Relaxed point defects in Ca2SnBr6 (R-3m)

Each is one defect in a periodic cell, named by the atoms that it adds and removes. Nearby atoms may have rearranged, and its site needn't be the most stable one. Unless it was free, the lattice is the bulk crystal's, which may come from another functional.

One Br vacancy (Br41Ca14Sn7, charge +1), relaxed in r2SCAN+rVV10:
62
Lattice="-8.4913 -7.3537 0 2.1228 -11.0306 0 0 -2.4512 18.8562" pbc="T T T"
Sn -2.179 -11.053 0.132
Sn -6.36 -10.962 0.084
Sn -4.202 -7.395 0.083
Sn -2.121 -3.675 0.174
Br -2.696 -13.759 1.507
Br -6.39 -13.681 1.501
Br 0.2 -9.707 1.529
Br -1.641 -6.511 1.506
Br -6.537 -6.019 1.509
Br 0.066 -1.828 1.496
Br -4.265 -9.782 1.768
Br -2.124 -3.678 4.636
Br -4.285 -14.73 4.75
Br -6.391 -11.035 4.674
Br -2.113 -11.045 4.669
Br 0.035 -7.375 4.749
Br -4.241 -7.335 4.675
Br -6.368 -18.344 4.75
Ca -4.252 -12.257 6.273
Ca 0.002 -12.26 6.276
Ca -6.367 -8.577 6.276
Ca -2.123 -8.582 6.274
Ca -4.248 -4.899 6.279
Ca -0.007 -4.906 6.279
Ca -6.371 -15.934 6.381
Br -2.121 -13.48 7.826
Br -4.246 -9.806 7.82
Br -2.129 -6.127 7.829
Br -0.003 -2.456 7.827
Br -4.215 -17.178 7.864
Br -6.371 -13.443 7.864
Br -0.036 -9.827 7.863
Br -6.369 -18.383 11.073
Br -4.255 -14.719 11.056
Br -6.375 -11.017 11.057
Br -2.114 -11.031 11.056
Br -4.255 -7.359 11.057
Br 0.008 -7.363 11.057
Br -2.12 -3.668 11.051
Ca -6.37 -15.935 12.621
Ca -2.125 -15.937 12.594
Ca -4.247 -12.257 12.59
Ca -0.001 -12.257 12.613
Ca -6.369 -8.578 12.618
Ca -2.119 -8.582 12.597
Ca -0.002 -4.898 12.596
Br -4.25 -17.163 14.239
Br -6.375 -13.477 14.176
Br -2.124 -13.491 14.17
Br -4.239 -9.803 14.176
Br 0.002 -9.809 14.238
Br -2.123 -6.128 14.152
Br -0.006 -2.446 14.235
Br -4.256 -14.518 17.242
Br -2.269 -11.19 17.24
Br -6.2 -11.089 17.218
Br -0.131 -14.923 17.29
Br -3.982 -7.333 17.266
Br -0.129 -7.134 17.282
Sn -4.368 -17.248 18.541
Sn -6.375 -20.667 18.557
Sn 0.138 -9.885 18.568

One Br vacancy (Br41Ca14Sn7, charge -1), relaxed in r2SCAN+rVV10:
62
Lattice="-8.4913 -7.3537 0 2.1228 -11.0306 0 0 -2.4512 18.8562" pbc="T T T"
Sn -2.169 -11.098 0.028
Sn -6.397 -10.946 0.024
Sn -4.172 -7.372 0.022
Br -1.973 -13.579 1.553
Br -2.208 -5.937 1.625
Br -0.182 -2.618 1.608
Br -6.305 -13.632 1.736
Br -6.471 -5.95 1.698
Br -4.241 -9.828 1.842
Br 0.141 -9.754 1.797
Br -6.36 -18.406 4.759
Br -4.224 -14.699 4.769
Br -6.385 -11.041 4.766
Br -2.111 -11.044 4.762
Br -4.253 -7.337 4.76
Br -0.013 -7.338 4.759
Br -2.13 -3.678 4.786
Ca -6.368 -15.934 6.27
Ca -4.247 -12.254 6.294
Ca 0.004 -12.26 6.303
Ca -6.366 -8.584 6.294
Ca -2.127 -8.58 6.282
Ca -4.245 -4.9 6.314
Ca -0.01 -4.903 6.308
Br -4.257 -17.161 7.864
Br -6.367 -13.493 7.863
Br -2.127 -13.474 7.88
Br -4.244 -9.804 7.864
Br 0.004 -9.795 7.855
Br -2.127 -6.141 7.878
Br 0.003 -2.45 7.877
Br -6.366 -18.384 11.001
Br -4.228 -14.738 11
Br -6.399 -11.03 10.998
Br -2.107 -11.002 10.995
Br -4.233 -7.339 11.038
Br -0.02 -7.346 11.032
Br -2.122 -3.701 11.033
Ca -4.244 -12.258 12.522
Ca -6.373 -15.93 12.567
Ca -2.125 -15.933 12.632
Ca -0.001 -12.26 12.563
Ca -6.365 -8.579 12.571
Ca -2.122 -8.582 12.623
Ca -0.001 -4.9 12.624
Br -4.281 -17.166 14.139
Br -6.336 -13.478 14.08
Br -2.138 -13.449 14.082
Br -4.26 -9.84 14.083
Br 0.021 -9.83 14.126
Br 0.007 -2.419 14.129
Br -2.122 -6.132 14.174
Br -0.09 -14.457 17.098
Br -4.423 -7.609 17.093
Br 0.315 -7.437 17.1
Br -4.181 -14.544 17.16
Br -6.342 -11.108 17.179
Br -2.176 -11.008 17.187
Sn -4.677 -17.404 18.648
Sn -2.125 -6.15 18.717
Sn -6.423 -20.376 18.764
Sn 0.362 -10.005 18.809

One Ca vacancy (Br42Ca13Sn7, charge -2), relaxed in r2SCAN+rVV10:
62
Lattice="-8.4913 -7.3537 0 2.1228 -11.0306 0 0 -2.4512 18.8562" pbc="T T T"
Sn -6.37 -11.043 0.039
Sn -2.113 -11.024 0.04
Sn -4.257 -7.345 0.038
Sn -2.123 -3.677 0.008
Sn -6.369 -18.39 0.097
Sn -4.241 -14.701 0.093
Sn -0.007 -7.351 0.099
Br -6.367 -13.463 1.734
Br -2.064 -13.461 1.692
Br -4.25 -9.804 1.705
Br -0.019 -9.815 1.735
Br -6.355 -6.133 1.732
Br -2.177 -6.08 1.693
Br -0.019 -2.517 1.693
Br -6.376 -18.557 4.633
Br -4.097 -14.612 4.64
Br -0.154 -7.255 4.637
Br -6.358 -11.005 4.719
Br -2.151 -11.022 4.718
Br -4.241 -7.369 4.719
Br -2.129 -3.67 4.785
Ca -4.292 -12.327 6.303
Ca 0.035 -12.169 6.293
Ca -2.038 -8.569 6.3
Ca -6.422 -8.498 6.3
Ca 0.046 -4.967 6.293
Ca -4.341 -4.9 6.294
Br -4.251 -9.795 7.806
Br -4.103 -17.241 7.941
Br -2.107 -13.478 7.871
Br -6.372 -13.299 7.944
Br -0.156 -9.882 7.943
Br -2.136 -6.1 7.868
Br -0.019 -2.461 7.87
Br -6.366 -18.398 10.978
Br -4.233 -14.698 10.978
Br -6.363 -11.008 11.008
Br -2.142 -11.036 11.006
Br -4.228 -7.366 11.008
Br -0.013 -7.347 10.979
Br -2.122 -3.678 10.984
Ca -6.368 -15.932 12.459
Ca -2.124 -15.934 12.497
Ca -4.251 -12.259 12.51
Ca -0.002 -12.254 12.493
Ca -6.367 -8.57 12.511
Ca -2.116 -8.584 12.512
Ca 0.004 -4.901 12.497
Br -4.257 -17.145 14.072
Br -6.373 -13.495 14.074
Br -2.119 -13.485 14.082
Br -4.245 -9.805 14.092
Br 0.018 -9.805 14.071
Br -2.121 -6.122 14.084
Br -0.006 -2.448 14.079
Br -6.369 -18.386 17.22
Br -4.235 -14.733 17.173
Br 0.022 -14.671 17.168
Br -6.394 -11.024 17.174
Br -2.097 -11.008 17.175
Br -4.284 -7.355 17.163
Br 0.023 -7.391 17.166

One Sn vacancy (Br42Ca14Sn6, charge -2), relaxed in r2SCAN+rVV10:
62
Lattice="-8.4913 -7.3537 0 2.1228 -11.0306 0 0 -2.4512 18.8562" pbc="T T T"
Sn 0.04 -7.442 0.027
Sn -4.35 -7.343 0.021
Sn -2.061 -3.601 0.019
Br -0.017 -9.744 1.64
Br -6.306 -6.122 1.64
Br -0.04 -2.51 1.638
Br -6.369 -13.602 1.779
Br -2.006 -13.402 1.774
Br -4.353 -9.756 1.778
Br -2.132 -6.136 1.76
Br -6.368 -18.385 4.728
Br -4.233 -14.701 4.761
Br -6.371 -11.04 4.763
Br -2.131 -11.021 4.763
Br -0.007 -7.354 4.766
Br -4.245 -7.349 4.765
Br -2.118 -3.68 4.765
Ca -6.367 -15.936 6.246
Ca 0.002 -12.252 6.25
Ca -4.245 -12.254 6.275
Ca -6.372 -8.577 6.251
Ca -2.126 -8.576 6.268
Ca -4.243 -4.902 6.265
Ca -0.002 -4.905 6.268
Br -4.252 -17.159 7.841
Br -6.369 -13.49 7.849
Br -2.116 -13.479 7.849
Br 0.005 -9.806 7.841
Br -0.001 -2.446 7.842
Br -4.253 -9.799 7.851
Br -2.125 -6.127 7.854
Br -6.367 -18.39 11.009
Br -4.241 -14.706 10.996
Br -6.373 -11.028 11.011
Br -2.115 -11.035 11
Br -4.252 -7.354 11.002
Br 0.001 -7.343 11.002
Br -2.115 -3.675 11.012
Ca -6.366 -15.928 12.58
Ca -2.125 -15.932 12.586
Ca -4.241 -12.258 12.583
Ca 0.004 -12.256 12.601
Ca -6.37 -8.581 12.601
Ca -2.122 -8.579 12.576
Ca 0 -4.898 12.607
Br -4.25 -17.153 14.084
Br -6.359 -13.481 14.084
Br -2.122 -13.485 14.086
Br -4.237 -9.812 14.087
Br 0.005 -9.792 14.086
Br -2.134 -6.133 14.092
Br 0 -2.448 14.123
Br -4.235 -14.701 17.087
Br -2.01 -11.068 17.072
Br -4.356 -7.426 17.074
Br 0.004 -7.23 17.071
Br -6.325 -18.32 17.214
Br -0.053 -14.713 17.207
Br -6.347 -11.089 17.208
Sn -4.304 -17.23 18.831
Sn -2.014 -13.489 18.826
Sn -6.404 -13.389 18.824

One Sn vacancy (Br42Ca14Sn6, charge -1, atomic moments summing to 0.8 μB), relaxed in r2SCAN+rVV10:
62
Lattice="-8.4913 -7.3537 0 2.1228 -11.0306 0 0 -2.4512 18.8562" pbc="T T T"
Sn -6.464 -10.895 0.047
Sn 0.043 -7.457 0.025
Sn -1.974 -11.015 0.073
Br -6.267 -5.997 1.543
Br 0.058 -9.74 1.633
Br -0.096 -2.491 1.643
Br -6.211 -13.742 1.718
Br -2.24 -13.613 1.686
Br -4.397 -9.535 1.741
Br -2.111 -6.217 1.663
Br -6.359 -18.377 4.721
Br -6.366 -11.045 4.742
Br -2.131 -11.034 4.723
Br -4.227 -14.713 4.785
Br -4.247 -7.318 4.765
Br 0.007 -7.34 4.75
Br -2.134 -3.689 4.758
Ca -6.368 -15.935 6.278
Ca -4.242 -12.254 6.291
Ca 0.006 -12.251 6.259
Ca -6.367 -8.577 6.263
Ca -2.123 -8.574 6.26
Ca -4.241 -4.898 6.322
Ca 0 -4.9 6.288
Br -4.243 -9.797 7.84
Br -0.007 -9.805 7.835
Br 0.003 -2.441 7.84
Br -4.258 -17.169 7.858
Br -6.368 -13.483 7.855
Br -2.108 -13.46 7.859
Br -2.113 -6.138 7.861
Br -6.38 -18.401 10.997
Br -4.242 -14.695 10.974
Br -6.376 -11.03 11.013
Br -2.115 -11.029 11.007
Br -4.249 -7.367 10.996
Br -0.013 -7.335 11
Br -2.105 -3.673 11.01
Ca -6.373 -15.929 12.532
Ca -2.125 -15.932 12.542
Ca -4.243 -12.256 12.567
Ca -0.002 -12.259 12.592
Ca -6.376 -8.58 12.579
Ca -2.123 -8.577 12.571
Ca 0.002 -4.899 12.605
Br -4.259 -17.137 14.055
Br -6.348 -13.501 14.091
Br -2.136 -13.502 14.096
Br -4.242 -9.805 14.116
Br 0.012 -9.791 14.103
Br -2.147 -6.125 14.104
Br -0.001 -2.443 14.137
Br -1.996 -11.182 17.125
Br -4.47 -7.198 17.083
Br 0.017 -7.195 17.105
Br -6.179 -18.315 17.247
Br -6.395 -11.166 17.226
Br -4.228 -14.866 17.252
Br -0.061 -14.649 17.293
Sn -4.279 -17.227 18.814
Sn -4.331 -9.808 18.776
Sn -2.049 -6.054 18.823

One interstitial Br atom (Br43Ca14Sn7, charge +1), loosely relaxed in r2SCAN+rVV10:
64
Lattice="-8.4913 -7.3537 0 2.1228 -11.0306 0 0 -2.4512 18.8562" pbc="T T T"
Sn -8.374 -7.423 0.026
Sn 0.197 -7.418 0.12
Br -4.032 -9.798 1.404
Br -2.042 -13.436 1.551
Br -0.136 -10.144 1.64
Br -2.016 -6.109 1.59
Br 0.05 -2.627 1.61
Br -6.165 -13.278 1.692
Br -5.415 -6.11 1.722
Br -5.173 -17.724 3.131
Br -6.555 -10.916 4.809
Br -0.146 -7.343 4.833
Br -4.442 -14.637 4.894
Br -2.277 -11.023 4.928
Br -4.318 -7.375 4.934
Br -2.374 -3.564 4.878
Br 1.615 -11.023 5.089
Ca -0.207 -4.831 6.332
Ca -4.471 -12.173 6.404
Ca -4.431 -4.892 6.429
Ca -6.569 -15.799 6.542
Ca -2.243 -8.558 6.486
Ca -6.534 -8.549 6.462
Ca -0.368 -12.319 6.716
Br -4.439 -17.13 7.964
Br -6.603 -13.339 7.975
Br -4.417 -9.762 7.994
Br -2.26 -6.056 7.957
Br -0.167 -2.444 7.989
Br -2.497 -13.534 8.068
Br -0.162 -9.761 8.07
Br -6.389 -18.403 11.003
Br -6.361 -11.062 11.034
Br -2.164 -11.059 11.042
Br -4.25 -7.355 11.017
Br -0.017 -7.348 11.017
Br -2.163 -3.691 11.028
Br -4.271 -14.72 11.062
Ca -6.371 -8.601 12.535
Ca -6.388 -15.951 12.554
Ca -2.137 -15.96 12.593
Ca -4.26 -12.282 12.618
Ca -0.011 -12.271 12.559
Ca -2.125 -8.584 12.556
Ca -0.011 -4.904 12.558
Br -4.279 -17.212 14.099
Br -4.228 -9.807 14.144
Br 0.006 -9.816 14.083
Br -2.103 -6.136 14.143
Br 0.007 -2.443 14.088
Br -6.405 -13.504 14.153
Br -2.111 -13.514 14.178
Br -4.309 -14.964 17.008
Br -1.724 -11.006 17.033
Br -6.303 -10.939 17.04
Br -4.234 -7.268 17.013
Br -6.365 -18.468 17.134
Br 0.475 -14.663 17.138
Br 0.094 -7.635 17.175
Sn -3.964 -9.945 18.373
Sn -4.18 -17.13 18.708
Sn -1.97 -13.601 18.651
Sn -6.29 -13.537 18.725
Sn -2.024 -6.238 18.766

One interstitial Br atom (Br43Ca14Sn7, charge -1), relaxed in r2SCAN+rVV10:
64
Lattice="-8.4913 -7.3537 0 2.1228 -11.0306 0 0 -2.4512 18.8562" pbc="T T T"
Sn -6.368 -11.027 0.132
Sn -4.183 -14.849 0.416
Sn -4.164 -7.235 0.391
Sn -2.272 -3.667 0.397
Br 0.005 -9.803 1.054
Br -2.106 -12.737 1.544
Br -7.017 -6.505 1.553
Br -1.495 -6.506 1.562
Br -6.479 -13.547 1.716
Br -4.099 -9.857 1.699
Br -0.04 -2.305 1.702
Br -4.254 -4.894 2.556
Br -4.534 -14.549 4.745
Br -4.244 -7.677 4.738
Br -1.846 -3.509 4.742
Br -6.368 -11.026 4.847
Br -6.394 -18.361 4.896
Br -2.091 -11.023 4.892
Br -0.01 -7.388 4.892
Ca -4.248 -4.901 5.627
Ca -6.379 -15.925 6.444
Ca 0.009 -12.255 6.446
Ca -4.251 -12.24 6.402
Ca -6.379 -8.587 6.404
Ca -2.13 -8.589 6.438
Ca 0.014 -4.906 6.399
Br -4.063 -17.059 7.716
Br -2.135 -13.693 7.714
Br -2.301 -6.015 7.712
Br -6.379 -13.462 7.998
Br -4.258 -9.822 8
Br -0.006 -9.803 8.017
Br 0.02 -2.453 8
Br -6.378 -18.381 11.034
Br -4.242 -14.686 11.009
Br -2.112 -11.071 11.031
Br -4.25 -7.353 10.989
Br -0.001 -7.346 11.02
Br -2.106 -3.655 11.03
Br -6.387 -11.037 11.051
Ca -2.115 -15.925 12.544
Ca -2.127 -8.595 12.55
Ca -6.354 -15.919 12.577
Ca -4.258 -12.254 12.597
Ca 0.004 -12.258 12.624
Ca -6.374 -8.57 12.574
Ca -0.01 -4.913 12.61
Br -4.211 -17.141 14.076
Br -6.37 -13.488 14.139
Br -4.262 -9.779 14.081
Br 0.018 -9.784 14.14
Br -2.149 -6.169 14.076
Br -2.142 -13.479 14.151
Br 0.003 -2.466 14.165
Br -5.818 -18.513 17.092
Br -0.405 -15.128 17.084
Br -2.269 -10.459 17.084
Br -5.944 -11.116 17.246
Br -4.522 -15.027 17.262
Br -0.116 -6.941 17.251
Br -4.261 -7.354 17.407
Sn -2.27 -13.383 18.37
Sn 0.16 -9.725 18.388
Sn -0.016 -2.631 18.373

One interstitial Ca atom (Br42Ca15Sn7, charge +2), relaxed in r2SCAN+rVV10:
64
Lattice="-8.4913 -7.3537 0 2.1228 -11.0306 0 0 -2.4512 18.8562" pbc="T T T"
Sn -6.372 -11.009 0.145
Br -2.195 -13.615 1.535
Br -6.248 -6.117 1.478
Br -2.207 -6.052 1.51
Br -6.262 -13.763 1.579
Br 0.052 -9.766 1.578
Br -4.097 -9.477 1.587
Br -0.256 -2.373 1.609
Ca -4.258 -4.934 3.13
Br -6.38 -18.39 4.73
Br -6.375 -11.033 4.705
Br -2.126 -11.017 4.712
Br 0.004 -7.37 4.728
Br -4.094 -14.802 4.941
Br -2.284 -3.788 4.935
Br -4.265 -7.188 4.954
Ca -4.239 -12.169 6.337
Ca -0.024 -12.205 6.335
Ca 0.066 -4.965 6.343
Ca -6.418 -15.982 6.356
Ca -6.464 -8.625 6.359
Ca -2.067 -8.602 6.355
Ca -4.257 -4.906 7.003
Br -6.296 -13.511 7.84
Br -4.261 -9.735 7.844
Br -0.082 -2.512 7.841
Br -0.005 -9.82 7.909
Br -4.417 -17.272 7.995
Br -2.138 -13.287 7.981
Br -1.958 -6.219 7.988
Br -6.354 -11.014 10.924
Br -6.384 -18.412 10.977
Br -4.218 -14.735 10.953
Br -2.115 -11.008 10.975
Br 0.009 -7.371 10.955
Br -4.243 -7.339 10.975
Br -2.145 -3.679 10.963
Ca -6.37 -15.942 12.495
Ca -4.243 -12.259 12.479
Ca -0.008 -12.259 12.536
Ca -6.367 -8.583 12.516
Ca -2.12 -8.571 12.525
Ca 0.02 -4.901 12.468
Ca -2.116 -15.941 12.557
Br -6.358 -13.484 14.026
Br -4.271 -17.153 14.095
Br -2.143 -13.489 14.078
Br -4.25 -9.827 14.09
Br -0.008 -9.788 14.084
Br -2.069 -6.112 14.082
Br 0.014 -2.471 14.072
Br -4.192 -7.273 16.855
Br -6.505 -18.383 16.971
Br 0.014 -14.581 17.015
Br -2.046 -11.201 17.004
Br -4.356 -14.508 17.139
Br -6.432 -11.267 17.109
Br 0.231 -7.265 17.125
Sn -4.268 -17.114 18.427
Sn -4.25 -9.837 18.404
Sn -2.076 -6.106 18.479
Sn 0.141 -9.845 18.704
Sn -0.107 -2.528 18.7
Sn -2.144 -13.335 18.787

One interstitial Sn atom (Br42Ca14Sn8, charge +4), loosely relaxed in r2SCAN+rVV10:
64
Lattice="-8.4913 -7.3537 0 2.1228 -11.0306 0 0 -2.4512 18.8562" pbc="T T T"
Sn -6.402 -11.048 0.318
Sn -4.249 -14.649 0.384
Sn 0.043 -7.347 0.391
Br -0.47 -2.557 1.112
Br -1.93 -13.123 1.244
Br 0.239 -10.138 1.332
Br -6.368 -13.449 1.947
Br -2.514 -5.501 1.947
Br -3.645 -9.821 2.121
Sn -4.253 -7.342 2.09
Br -6.712 -6.688 2.083
Br -4.158 -14.717 4.694
Br -6.4 -10.935 4.709
Br -0.068 -7.423 4.683
Br -4.236 -7.333 4.719
Br -6.443 -18.473 4.881
Br -2.019 -11.046 4.885
Br -2.161 -3.577 4.86
Ca -6.337 -15.936 6.292
Ca -4.263 -12.221 6.306
Ca -0.029 -4.931 6.293
Ca -6.537 -8.663 6.537
Ca -1.979 -8.667 6.525
Ca -4.234 -4.722 6.515
Ca -0.006 -12.257 6.586
Br -4.211 -17.159 7.842
Br -6.374 -13.484 7.782
Br -4.263 -9.768 7.856
Br -2.147 -6.15 7.851
Br -2.235 -13.378 8.015
Br 0.146 -9.748 8.012
Br -0.054 -2.611 8.018
Br -6.404 -18.448 11.005
Br -4.159 -14.746 11
Br -6.435 -11.033 11.021
Br -2.037 -11.046 11.033
Br -0.032 -7.241 11.042
Br -4.181 -7.247 11.079
Br -2.124 -3.697 11.23
Ca -6.364 -15.931 12.427
Ca -4.249 -12.257 12.438
Ca -2.082 -8.585 12.53
Ca -6.343 -8.545 12.489
Ca -2.146 -15.911 12.717
Ca 0.02 -12.241 12.664
Ca 0.038 -4.881 12.695
Br -4.235 -9.815 14.049
Br -6.311 -13.548 14.123
Br -4.328 -17.145 14.151
Br 0.07 -9.747 14.152
Br -2.226 -13.39 14.285
Br -8.37 -9.739 14.306
Br -2.108 -6.228 14.462
Br -0.016 -14.549 16.76
Br -5.76 -11.541 16.834
Br -1.996 -10.207 16.89
Br -5.032 -7.678 16.893
Br 0.463 -7.37 17.287
Br -6.63 -18.056 17.391
Br -4.403 -15.083 17.364
Sn -2.053 -6.142 17.866
Sn -4.263 -9.84 18.018
Sn -2.147 -13.494 18.348
Sn -0.015 -2.433 18.33

One interstitial Sn atom (Br42Ca14Sn8, charge +2), relaxed in r2SCAN+rVV10:
64
Lattice="-8.4913 -7.3537 0 2.1228 -11.0306 0 0 -2.4512 18.8562" pbc="T T T"
Sn -6.381 -11.063 0.132
Br -2.1 -6.074 1.433
Br -2.127 -13.488 1.457
Br -0.093 -9.783 1.524
Br -4.046 -9.641 1.547
Br -6.365 -13.777 1.568
Br -6.307 -6.124 1.557
Br -0.336 -2.513 1.559
Sn -4.195 -4.874 3.031
Br -6.374 -11.018 4.747
Br -6.389 -18.382 4.754
Br -2.106 -11.003 4.772
Br -0.002 -7.334 4.766
Br -4.128 -14.735 4.931
Br -4.251 -7.224 4.949
Br -2.191 -3.715 4.982
Ca -6.412 -15.956 6.366
Ca -0.009 -12.175 6.416
Ca -4.233 -12.144 6.384
Ca -6.454 -8.602 6.386
Ca -2.063 -8.58 6.398
Ca 0.082 -4.943 6.415
Ca -4.247 -4.883 6.909
Br -6.28 -13.507 7.889
Br -4.258 -9.712 7.891
Br -0.051 -2.477 7.906
Br -4.385 -17.227 7.993
Br -2.137 -13.307 8.009
Br 0.013 -9.774 7.956
Br -1.99 -6.183 8.012
Br -6.354 -11.027 10.931
Br -6.386 -18.399 10.974
Br -4.209 -14.731 10.965
Br -2.101 -11.002 10.993
Br -0.003 -7.359 10.979
Br -4.218 -7.334 10.987
Br -2.138 -3.677 10.99
Ca -6.364 -15.933 12.491
Ca -4.236 -12.259 12.48
Ca 0.002 -12.256 12.545
Ca -6.36 -8.577 12.486
Ca 0.021 -4.897 12.491
Ca -2.113 -15.939 12.565
Ca -2.114 -8.572 12.554
Br -6.351 -13.476 14.033
Br -4.272 -17.157 14.082
Br -2.136 -13.49 14.096
Br -4.265 -9.828 14.074
Br 0.017 -9.789 14.101
Br -2.079 -6.113 14.124
Br 0.039 -2.455 14.057
Br -2.139 -11.105 16.926
Br -4.327 -7.391 16.851
Br -6.42 -18.485 16.987
Br 0.143 -14.563 16.964
Br -4.451 -14.593 17.073
Br -6.469 -11.242 17.121
Br 0.238 -7.298 17.07
Sn -2.062 -6.109 18.344
Sn -4.304 -17.141 18.449
Sn -4.277 -9.877 18.426
Sn -2.163 -13.366 18.622
Sn 0.108 -9.878 18.632
Sn -0.096 -2.546 18.782

One interstitial Sn atom (Br42Ca14Sn8, charge +1, atomic moments summing to 0.6 μB), relaxed in r2SCAN+rVV10:
64
Lattice="-8.4913 -7.3537 0 2.1228 -11.0306 0 0 -2.4512 18.8562" pbc="T T T"
Sn -6.418 -11.08 0.157
Br -0.071 -9.769 1.441
Br -4.029 -9.615 1.497
Br -6.427 -13.695 1.642
Br -2.096 -12.894 1.634
Br -1.864 -6.4 1.723
Br -0.212 -2.511 1.693
Br -6.547 -6.552 1.891
Sn -4.258 -4.901 2.506
Br -6.353 -11.015 4.701
Br -6.428 -18.39 4.804
Br -4.252 -14.687 4.765
Br -2.097 -10.98 4.803
Br -4.222 -7.384 4.828
Br 0.009 -7.382 4.793
Br -2.119 -3.65 4.799
Ca -4.239 -12.197 6.32
Ca -6.409 -8.595 6.332
Ca 0.045 -4.917 6.312
Ca -6.385 -15.944 6.359
Ca -0.017 -12.227 6.402
Ca -2.091 -8.575 6.408
Ca -4.241 -4.901 6.435
Br -4.26 -17.17 7.883
Br -6.33 -13.469 7.859
Br -2.156 -13.461 7.894
Br -4.27 -9.781 7.89
Br 0.016 -9.792 7.947
Br -2.081 -6.096 7.897
Br -0.006 -2.484 7.878
Br -6.36 -11.038 10.944
Br -4.232 -7.34 10.95
Br -0.005 -7.345 10.947
Br -6.403 -18.394 10.95
Br -4.226 -14.693 10.952
Br -2.11 -11.044 10.985
Br -2.125 -3.653 10.98
Ca -6.371 -15.922 12.471
Ca -2.119 -15.928 12.514
Ca -4.247 -12.256 12.517
Ca -6.379 -8.57 12.463
Ca -2.119 -8.58 12.502
Ca 0.013 -4.896 12.499
Ca 0.002 -12.254 12.557
Br -4.27 -17.15 14.016
Br -4.278 -9.784 14.037
Br -2.102 -6.133 14.045
Br -6.365 -13.489 14.065
Br -2.135 -13.487 14.122
Br 0.023 -9.781 14.093
Br 0.022 -2.452 14.08
Br -2.26 -10.738 16.944
Br -4.319 -7.134 16.867
Br -6.094 -18.483 17.133
Br 0.067 -14.893 17.073
Br -4.466 -14.912 17.209
Br -6.283 -11.188 17.16
Br 0.023 -7.131 17.197
Sn -2.182 -13.328 18.524
Sn -4.268 -9.758 18.601
Sn 0.156 -9.825 18.632
Sn -4.106 -17.235 18.804
Sn -2.261 -6.155 18.752
Sn -0.064 -2.607 18.804

Br in place of one Ca atom (Br43Ca13Sn7, charge -1), relaxed in r2SCAN+rVV10:
63
Lattice="-8.4913 -7.3537 0 2.1228 -11.0306 0 0 -2.4512 18.8562" pbc="T T T"
Sn -4.285 -7.375 0.045
Sn -8.473 -7.401 0.055
Sn -0.056 -7.297 0.055
Sn -4.251 -14.74 0.356
Br -1.84 -13.281 1.533
Br -0.234 -9.909 1.545
Br -4.113 -9.977 1.615
Br -2.224 -5.901 1.624
Br -0.11 -2.63 1.58
Br -6.487 -13.309 1.793
Br -6.344 -6.363 1.839
Br -3.909 -14.54 4.508
Br -6.281 -18.748 4.623
Br -0.266 -6.964 4.584
Br 1.223 -9.028 4.681
Br -2.099 -10.992 4.797
Br -6.385 -10.882 4.84
Br -4.157 -7.409 4.809
Br -1.983 -3.638 4.879
Ca -4.263 -12.338 6.274
Ca -4.275 -4.873 6.277
Ca -2.012 -8.597 6.441
Ca -0.02 -12.172 6.455
Ca -6.24 -8.481 6.532
Ca 0.101 -4.783 6.568
Br -4.142 -17.093 7.894
Br -2.124 -13.493 7.908
Br -6.311 -13.431 7.884
Br -4.165 -9.862 7.929
Br -2.102 -6.092 7.914
Br 0.031 -2.307 8.013
Br -0.108 -9.871 8.063
Br -6.383 -18.388 11.016
Br -4.238 -14.69 11.016
Br -6.39 -11.044 11.038
Br -4.233 -7.358 11.019
Br -0.028 -7.322 11.032
Br -2.128 -3.685 11.041
Br -2.148 -11.051 11.054
Ca -6.376 -15.925 12.499
Ca -6.374 -8.573 12.522
Ca -2.143 -15.939 12.553
Ca -4.263 -12.26 12.568
Ca -0.011 -12.257 12.556
Ca -2.127 -8.589 12.559
Ca -0.014 -4.901 12.596
Br -4.275 -17.165 14.086
Br -6.37 -13.499 14.129
Br -2.142 -13.491 14.149
Br -4.27 -9.794 14.113
Br 0.022 -9.806 14.096
Br 0.01 -2.418 14.106
Br -2.156 -6.145 14.152
Br 0.193 -14.612 17.024
Br -2.08 -10.787 17.091
Br 0.12 -7.478 17.097
Br -4.381 -15.071 17.23
Br -6.385 -10.957 17.156
Br -4.561 -7.394 17.264
Br -6.292 -18.341 17.377
Sn -2.113 -13.471 18.589
Sn -2.131 -6.103 18.63
Sn -6.343 -13.554 18.825

Br in place of one Sn atom (Br43Ca14Sn6, charge +1), relaxed in r2SCAN+rVV10:
63
Lattice="-8.4913 -7.3537 0 2.1228 -11.0306 0 0 -2.4512 18.8562" pbc="T T T"
Sn -4.21 -14.885 0.038
Sn -1.938 -3.791 0.045
Sn -4.511 -7.473 0.419
Sn -2.198 -11.09 0.858
Br -6.194 -13.631 1.337
Br 0.323 -2.911 1.427
Br -4.701 -16.965 1.517
Br -1.685 -6.183 1.582
Br -4.716 -10.124 1.757
Br -2.498 -14.144 1.865
Br 0.163 -9.534 1.856
Br -2.187 -11.062 4.625
Br -4.297 -7.329 4.607
Br -6.371 -18.353 4.721
Br 0.027 -7.32 4.744
Br -2.133 -3.664 4.661
Br -4.366 -14.689 4.811
Br -6.412 -11.047 4.784
Ca -0.017 -12.245 6.238
Ca -2.154 -8.553 6.189
Ca -4.283 -4.88 6.235
Ca -6.389 -8.561 6.284
Ca -0.04 -4.883 6.326
Ca -6.416 -15.932 6.389
Ca -4.295 -12.248 6.356
Br -4.226 -17.153 7.846
Br -2.113 -13.469 7.811
Br -0.105 -9.814 7.809
Br -4.23 -9.749 7.807
Br -2.189 -6.134 7.79
Br -0.039 -2.405 7.832
Br -6.424 -13.453 7.907
Br -6.304 -18.232 10.969
Br -4.233 -14.534 10.986
Br -6.276 -10.923 11.005
Br -2.086 -10.934 10.995
Br -4.137 -7.244 10.958
Br 0.06 -7.231 11.033
Br -2.014 -3.563 10.955
Ca -2.066 -15.776 12.432
Ca 0.076 -12.145 12.495
Ca -2.058 -8.499 12.538
Ca -6.275 -8.433 12.493
Ca -6.304 -15.811 12.567
Ca -4.183 -12.128 12.609
Ca 0.092 -4.76 12.553
Br -4.113 -17.003 14.04
Br -2.031 -13.381 14.105
Br -4.179 -9.658 14.146
Br 0.066 -9.738 14.129
Br -8.384 -9.625 14.072
Br -2.097 -5.996 14.068
Br -6.318 -13.368 14.203
Br -1.687 -4.14 16.583
Br -0.318 -7.49 17.043
Br -5.847 -18.025 17.06
Br -6.349 -10.792 17.42
Br -4.429 -7.579 17.436
Br -3.511 -15.152 17.528
Br -2.535 -11.528 17.686
Br 0.56 -13.651 18.445
Sn -6.367 -13.428 18.351
Sn -0.015 -10.033 18.64
